Relaxed structures: amorphous As24Si11.5Se36.8S27.7

A learned potential made each cell by melting and quenching, and set its density. DFT then relaxed only the atoms.

A cell of the glass (As20S23Se30Si9), relaxed in r2SCAN-D3:
82
Lattice="13.5051 0 0 0 13.5051 0 0 0 13.5051" pbc="T T T"
Se 9.093 2.504 0.065
Se 5.427 1.168 0.189
S 12.537 5.105 0.453
Se 7.545 11.143 0.474
As 3.848 6.856 0.851
Se 6.157 6.352 1.214
S 10.505 12.92 1.257
S 2.582 2.901 1.4
Se 11.671 8.217 1.476
Si 1.563 1.062 1.74
As 5.754 11.745 2.025
Se 12.93 1.702 2.153
Si 12.438 6.223 2.246
Si 8.837 11.958 2.171
As 7.812 8.798 2.661
S 13.246 11.581 2.812
As 11.789 13.319 3.111
Se 7.285 13.304 3.156
Se 7.252 3.684 3.314
S 2.614 0.125 3.359
S 0.717 6.605 3.38
Se 5.822 9.828 3.518
As 6.043 5.776 3.563
Se 9.542 10.311 3.582
S 11.338 5.125 3.737
Si 1.229 12.227 4.186
Se 7.875 7.128 4.403
Se 2.691 10.567 4.701
Se 2.99 4.389 4.817
Si 13.14 5.458 4.823
Se 0.826 3.548 5.309
Si 6.844 2.919 5.421
S 5.209 1.579 5.616
Se 0.169 13.079 6.017
S 8.667 2.041 6.103
As 10.863 7.685 6.283
As 1.634 9.275 6.464
Se 3.693 8.071 6.613
As 4.076 3.283 6.677
S 12.713 6.376 6.692
As 7.995 13.439 6.656
Se 6.096 4.629 6.757
Se 10.401 12.911 6.797
Se 2.143 0.48 6.901
Se 8.324 9.814 6.877
Se 5 11.562 7.313
Se 11.955 9.508 7.447
Si 10.173 10.869 7.736
Se 9.57 6.503 7.957
Se 12.714 2.157 8.25
As 3.238 6.248 8.155
Si 3.046 12.305 8.193
Se 1.587 10.622 8.53
As 8.101 8.258 8.706
S 7.415 0.218 8.826
As 0.286 4.278 8.786
As 6.476 11.689 9.194
Se 1.434 7.08 9.519
S 4.938 6.6 9.556
S 9.83 11.125 9.836
S 9.477 2.42 9.949
S 3.297 13.433 9.971
Si 11.566 2.704 10.107
As 4.675 8.784 10.185
S 9.62 9.12 10.242
S 12.115 4.77 10.261
Se 1.995 3.589 10.433
As 4.959 12.391 11.116
Se 8.719 5.565 11.497
S 6.093 0.785 11.621
As 1.719 5.649 11.605
As 9.76 1.021 11.718
Se 2.815 9.121 11.724
S 12.006 1.437 11.754
S 6.112 8.641 11.94
S 3.818 5.554 12.473
Se 7.519 3.852 12.567
As 11.598 6.945 12.928
As 3.229 1.909 12.96
S 9.364 6.805 13.221
S 1.878 0.099 13.378
As 4.485 9.119 13.444

A cell of the glass (As18S21Se28Si9), relaxed in r2SCAN-D3:
76
Lattice="13.1671 0 0 0 13.1671 0 0 0 13.1671" pbc="T T T"
S 6.719 7.263 0.046
Se 2.326 4.367 0.079
Se 2.225 0.641 0.354
Se 12.175 2.566 0.38
S 7.948 10.845 0.352
Si 10.842 0.772 0.834
As 12.96 11.428 0.872
Se 11.53 9.449 1.04
As 4.47 13.163 0.977
S 8.737 1.097 1.14
As 5.445 5.838 1.237
Se 3.715 7.469 1.573
As 2.482 2.605 1.708
Se 0.37 8.302 1.664
Se 9.828 6.677 1.938
Se 1.361 10.379 2.399
As 0.117 2.699 2.534
Se 11.748 12.731 2.533
Se 0.019 5.125 2.612
As 8.676 4.971 3.233
Se 4.123 12.305 3.202
S 9.998 3.077 3.403
Se 6.345 2.268 3.534
Si 4.14 7.168 3.8
S 6.215 7.534 4.16
Se 8.152 12.355 4.194
As 4.306 1.246 4.424
S 3.562 5.173 4.356
As 1.311 5.776 4.548
Se 3.205 8.847 5.004
As 11.658 9.431 4.971
Si 7.225 1.017 5.217
As 5.597 9.441 5.231
Se 9.501 5.686 5.376
S 9.133 9.15 5.448
As 10.303 3.365 5.615
Se 0.558 3.915 5.915
As 9.162 11.216 6.047
S 5.431 0.46 6.246
Se 12.756 8.069 6.297
Se 11.407 11.688 6.281
Se 1.628 0.659 6.436
Se 8.64 1.96 6.721
As 2.484 2.895 6.933
Se 6.549 5.115 6.887
Se 5.864 8.67 7.52
S 1.589 10.726 7.976
Se 8.297 11.718 8.197
As 7.962 6.296 8.426
Si 1.795 12.789 8.469
As 4.908 5.066 8.649
As 6.028 10.786 8.616
S 9.452 4.585 9.049
S 5.282 2.867 9.051
S 1.747 3.118 9.061
S 11.589 9.756 9.64
Se 3.747 13.122 9.57
Se 12.768 6.417 9.694
Si 0.294 10.737 9.711
Se 0.043 13.005 9.912
S 6.36 6.12 10.021
As 3.475 2.286 10.274
S 6.534 9.679 10.541
Si 10.01 5.274 10.959
As 12.47 8.336 11.205
S 12.113 4.985 11.27
S 1.232 9.613 11.253
S 9.489 7.328 11.408
S 7.084 13.127 11.36
Si 6.432 11.194 12.044
S 10.647 12.765 12.191
S 8.831 4.334 12.52
Se 4.539 4.47 12.567
Si 8.603 12.751 12.822
Se 4.348 11.085 12.934
Si 8.651 6.369 13.147

A cell of the glass (As20S22Se30Si9), relaxed in r2SCAN-D3:
81
Lattice="13.4512 0 0 0 13.4512 0 0 0 13.4512" pbc="T T T"
Se 6.34 5.305 0.086
As 10.864 7.346 0.544
Se 0.682 12.811 0.551
Se 5.105 2.212 0.738
Se 1.164 7.873 0.785
Se 4.78 8.288 0.848
As 5.995 10.381 1.192
Se 8.652 7.933 1.386
As 2.256 0.812 1.616
Se 0.663 2.638 1.867
S 4.195 11.619 1.867
Se 10.764 0.998 2.031
Se 7.269 13.264 1.96
S 11.759 10.857 2.213
Se 1.953 4.445 2.546
As 0.511 11.36 2.508
Si 8.885 0.499 3.261
Si 11.45 12.7 3.284
As 12.014 7.91 3.504
Se 6.734 10.034 3.477
S 11.447 5.694 3.628
As 5.456 12.169 3.695
Se 5.212 5.77 3.753
S 13.414 12.907 4.094
S 8.453 2.328 4.309
S 4.844 2.308 4.588
S 9.82 12.517 4.629
As 9.515 6.192 4.706
As 4.577 7.939 4.732
Se 10.031 8.587 4.738
S 2.039 4.341 4.766
Se 0.357 8.266 5.136
Se 3.38 11.945 5.26
As 4.214 4.384 5.442
Si 6.733 1.959 5.509
Se 6.402 8.449 6.249
Se 6.808 13.246 6.276
S 3.303 7.233 6.511
Se 10.563 3.547 6.814
Se 11.989 11.013 6.862
Se 10.269 5.866 6.985
As 12.338 8.474 6.982
As 4.443 13.091 7.017
S 6.843 3.426 7.081
As 4.832 7.965 8.027
Si 8.694 3.119 8.093
S 4.632 11.116 8.251
S 0.459 8.742 8.647
As 0.345 10.988 8.589
S 5.908 6.062 8.652
Se 6.698 10.65 8.775
As 10.452 11.397 8.869
S 2.8 5.052 9.032
S 9.892 9.206 9.034
Se 8.846 1.099 9.163
Se 12.81 4.907 9.544
As 12.485 2.5 9.6
Se 8.915 4.517 9.888
S 12.3 11.663 10.178
S 1.163 2.162 10.354
Si 1.368 4.287 10.396
As 4.586 5.475 10.394
Se 5.365 3.16 10.522
Si 9.337 2.516 10.921
Se 5.795 13.415 10.885
Si 9.392 9.301 11.13
Se 7.658 7.839 11.234
As 6.531 11.154 11.166
S 2.692 8.421 11.302
S 8.82 11.334 11.562
Se 11.421 2.165 11.742
Se 3.69 12.908 11.817
As 0.95 7.108 11.954
Se 11.328 8.971 12.257
S 1.827 5.015 12.356
Si 6.354 3.222 12.571
S 8.234 2.2 12.711
As 3.206 1.622 12.907
S 10.022 5.543 12.897
Si 8.168 6.562 13.078
As 2.884 9.388 13.365

A cell of the glass (As18S22Se29Si9), relaxed in r2SCAN-D3:
78
Lattice="13.2869 0 0 0 13.2869 0 0 0 13.2869" pbc="T T T"
Se 1.101 5.195 0.334
Se 8.064 8.099 0.537
Si 6.001 12.256 0.526
S 4.924 6.269 1.112
Se 0.951 10.105 1.082
As 7.96 1.335 1.193
S 4.079 11.629 1.234
Se 11.589 1.521 1.267
As 9.922 6.787 1.291
As 11.606 12.471 1.782
Se 7.705 12.35 2.026
Se 3.25 2.762 2.245
Se 1.388 6.539 2.247
As 6.313 7.831 2.153
Si 3.597 6.134 2.771
Se 6.898 2.655 2.933
S 10.259 4.103 3.253
S 11.708 9.257 3.368
As 0.476 10.383 3.457
S 13.134 12.5 3.459
S 2.567 1.206 3.597
As 11.619 2.315 3.56
Se 7.642 6.573 3.683
S 3.815 4.288 3.817
As 4.564 0.196 4.084
Si 8.764 2.898 4.205
Se 4.143 7.66 4.391
S 9.93 1.144 4.55
Se 10.269 10.336 4.64
As 12.19 6.338 5.328
As 5.9 6.22 5.35
Se 3.623 11.716 5.475
S 0.982 7.096 5.78
S 5.248 1.366 5.948
Se 0.859 3.45 5.954
S 7.971 3.792 5.959
Si 11.052 9.504 6.624
Se 12.11 4.277 6.699
S 10.926 7.398 6.89
Se 6.977 7.679 6.914
Se 13.159 10.293 6.939
S 8.102 12.845 6.871
Si 4.085 13.268 7.067
Se 2.353 4.401 7.472
S 2.242 0.826 7.74
As 8.99 2.735 7.733
As 0.731 8.164 7.767
Se 3.023 8.926 7.809
S 9.633 9.953 8.165
Si 9.464 12.057 8.343
Se 11.46 13.127 8.518
Si 7.023 0.057 8.641
As 3.388 2.536 8.655
As 6.05 6.534 8.781
S 5.078 12.516 8.829
Se 9.605 4.751 8.863
Se 6.982 2.311 8.996
Si 3.528 8.442 9.997
S 5.67 8.362 10.073
S 8.28 12.372 10.093
As 7.917 5.665 10.305
S 9.284 7.448 10.49
Se 10.94 0.959 10.612
S 12.612 6.12 10.568
S 12.69 2.243 10.709
Se 2.795 6.39 10.665
As 1.107 0.716 10.944
Se 2.668 2.51 11.002
Se 2.798 10.226 11.225
Si 10.862 6.596 11.686
As 0.873 7.015 12.019
Se 6.305 10.634 12.27
Se 6.019 1.107 13.047
Se 10.083 4.916 13.003
As 13.12 11.841 13.148
S 1.291 0.276 13.158
Se 11.431 8.156 13.243
As 4.237 9.782 13.193

A cell of the glass (As20S23Se30Si10), relaxed in r2SCAN-D3:
83
Lattice="13.5528 0 0 0 13.5528 0 0 0 13.5528" pbc="T T T"
Se 6.834 6.465 0.233
S 8.924 9.527 0.256
Se 9.379 12.824 0.446
As 10.993 3.508 0.618
As 0.661 10.704 0.648
As 7.508 11.273 0.552
Se 1.795 8.513 0.689
Si 10.531 10.864 0.729
As 4.581 1.591 0.781
Se 5.664 8.277 1.143
S 2.4 1.853 1.32
Si 5.94 4.642 1.349
S 7.586 3.251 1.493
As 12.852 6.633 1.469
S 3.506 12.17 1.783
Se 13.309 13.33 1.971
As 1.473 5.469 2.069
S 11.287 5.093 2.155
Si 1.986 0.025 2.353
As 7.358 8.638 2.833
Se 2.689 8.785 2.846
S 11.074 10.588 2.774
As 13.256 11.038 2.927
Se 7.152 11.025 2.995
Se 0.736 3.584 3.28
Se 4.913 4.996 3.366
S 8.198 3.465 3.459
Se 12.88 7.62 3.691
Se 8.613 5.613 3.819
As 1.641 6.981 4.04
As 4.107 12.164 4.037
Se 5.82 0.293 4.168
S 2.212 13.407 4.453
Se 11.798 2.02 4.615
As 12.519 4.345 4.744
Si 6.542 5.967 4.736
Se 6.207 8.207 4.943
As 4.914 1.887 5.779
As 9.777 2.291 5.903
S 0.59 4.391 6.404
Se 12.541 9.835 6.407
S 6.845 4.976 6.594
S 9.79 0.174 6.735
Se 8.957 10.183 6.953
Se 3.301 0.715 7.159
Se 13.319 0.512 7.437
Se 5.674 10.692 7.516
Se 6.507 1.663 7.62
Se 11.249 6.364 7.578
S 10.631 3.072 7.845
Se 3.521 4.07 7.862
S 4.697 7.45 7.891
As 11.044 10.963 7.903
Si 5.295 5.425 8.019
Si 13.302 5.473 8.004
Si 11.214 1.042 8.103
Si 12.427 8.266 8.056
As 7.694 11.66 8.341
Se 0.914 7.392 8.513
As 4.457 1.985 8.835
S 4.208 11.408 8.981
S 11.447 9.421 9.545
S 0.017 4.041 9.598
As 13.462 12.982 9.588
Si 5.709 7.501 9.797
S 6.155 5.402 9.983
Se 7.865 8.209 9.964
Se 11.279 0.366 10.255
S 1.494 0.834 10.397
Se 7.764 10.477 10.494
S 10.226 4.104 10.737
Si 12.261 4.603 11.146
As 4.605 10.728 11.143
Se 4.254 8.309 11.335
S 2.358 11.132 11.414
S 12.339 6.73 11.492
Se 4.46 0.511 12.129
As 2.205 13.246 12.249
S 10.542 6.968 12.533
As 9.544 4.945 12.674
Se 13.047 3.437 12.932
Se 12.243 10.429 12.859
S 4.663 3.725 13.472

A cell of the glass (As20S23Se30Si9), relaxed in r2SCAN-D3:
82
Lattice="13.5051 0 0 0 13.5051 0 0 0 13.5051" pbc="T T T"
S 13.203 4.345 0.128
Se 9.438 12.073 0.375
Si 7.6 3.533 0.571
Si 5.651 6.495 0.642
As 0.918 12.42 0.609
As 2.75 8.687 0.766
Se 9.478 9.751 0.791
Se 5.448 4.238 0.929
Si 0.273 6.177 1.076
S 7.639 7.125 1.06
S 13.079 0.613 1.308
As 7.171 9.341 1.441
Se 11.819 7.228 1.524
As 10.367 2.149 2.164
Se 4.316 7.572 2.166
Se 8.628 3.797 2.572
Se 1.045 11.558 2.848
S 1.067 6.043 3.059
Se 9.295 0.39 3.398
As 13.261 0.015 3.49
Si 12.78 7.079 3.592
Se 5.49 11.472 3.564
S 11.836 2.877 3.73
Se 3.677 2.536 3.802
As 11.067 12.299 3.816
Se 5.888 1.716 4.063
S 13.026 8.96 4.543
As 9.202 8.363 4.625
Se 2.85 0.638 4.992
Se 5.77 5.333 4.986
S 11.612 6.097 5.075
Se 6.326 10.028 5.196
As 5.087 13.249 5.216
S 8.529 10.421 5.293
S 10.666 2.599 5.481
S 3.402 8.783 5.798
As 8.025 5.191 5.923
As 11.357 8.204 5.912
Se 11.163 12.422 6.244
S 2.422 5.43 6.332
S 8.431 7.344 6.531
As 12.948 0.399 6.843
Si 4.481 5.011 6.832
S 11.949 2.506 7.006
S 2.043 11.809 7.014
Se 7.62 1.181 7.275
Si 2.999 7.255 7.257
Si 2.898 9.942 7.507
S 4.539 3.008 7.565
Si 6.534 2.863 8.35
Se 7.706 4.797 8.291
S 4.752 6.574 8.267
As 3.74 12.702 8.359
S 1.761 8.43 8.544
S 11.444 5.824 8.622
S 4.554 10.617 8.678
As 8.879 0.039 9.018
Se 12.773 13.35 9.169
Se 7.576 9.233 9.37
As 10.78 7.872 9.451
As 1.214 1.168 9.749
Se 0.996 4.839 10.203
Se 7.066 12.669 10.309
S 9.641 1.72 10.384
S 6.118 2.525 10.421
Se 10.551 10.996 10.382
Se 8.608 7.464 10.483
Se 2.686 12.922 10.509
As 12.151 5.233 10.682
As 8.243 10.68 11.151
Se 12.218 7.562 11.35
Si 7.984 2.453 11.468
Se 0.242 1.657 11.868
Se 5.034 6.854 11.985
As 4.121 9.036 12.19
As 1.461 3.738 12.286
Se 8.664 4.479 12.289
As 11.249 12.333 12.278
Se 5.823 10.418 13.114
Se 12.854 10.798 13.129
S 1.652 7.007 13.198
S 7.487 1.519 13.35
